Relaxed surfaces of ThRu3C (Pm-3m)

Miller indices refer to the conventional cell with roughly a = 4.2 Å. A slab's termination, or an adsorbate's site, needn't be the most stable one. Unless it was free, the lattice is the bulk crystal's, which may come from another functional.

A (100) slab (2 C, 6 Ru and 2 Th atoms), relaxed in RPBE with the first 5 atoms held:
10
Lattice="4.2459 0 0 0 4.2459 0 0 0 21.9889" pbc="T T F"
C 2.123 2.123 6.559
Ru 2.123 0 6.701
Ru 0 2.123 6.701
Th 0 0 8.683
Ru 2.123 2.123 8.683
C 2.123 2.123 10.78
Ru 2.123 0 10.881
Ru 0 2.123 10.881
Ru 2.123 2.123 12.766
Th 0 0 13.032

A (100) slab (2 C, 6 Ru and 2 Th atoms), relaxed in RPBE with the first 5 atoms held:
10
Lattice="4.2459 0 0 0 4.2459 0 0 0 21.9889" pbc="T T F"
Th 0 0 6.496
Ru 2.123 2.123 6.729
Ru 2.123 0 8.683
Ru 0 2.123 8.683
C 2.123 2.123 8.683
Ru 2.123 2.123 10.815
Th 0 0 10.865
Ru 2.123 0 12.816
Ru 0 2.123 12.816
C 2.123 2.123 12.948

A (100) slab with N added as an adsorbate (4 C, 1 N, 12 Ru and 4 Th atoms), relaxed in RPBE with the first 10 atoms held:
21
Lattice="4.2459 4.2459 0 -4.2459 4.2459 0 0 0 21.9889" pbc="T T F"
C -2.123 2.123 6.559
C 2.123 2.123 6.559
Ru 0 2.123 6.701
Ru -2.123 4.246 6.701
Ru 2.123 4.246 6.701
Ru 0 6.369 6.701
Th 0 0 8.683
Ru -2.123 2.123 8.683
Ru 2.123 2.123 8.683
Th 0 4.246 8.683
C -2.114 2.123 10.804
C 2.114 2.123 10.804
Ru 0 6.369 10.758
Ru 0 2.123 10.933
Ru -2.123 4.246 10.872
Ru 2.123 4.246 10.872
Ru -1.903 6.369 12.77
Ru 1.903 6.369 12.77
Th 0 0.115 13.134
Th 0 4.131 13.134
N 0 6.369 13.794
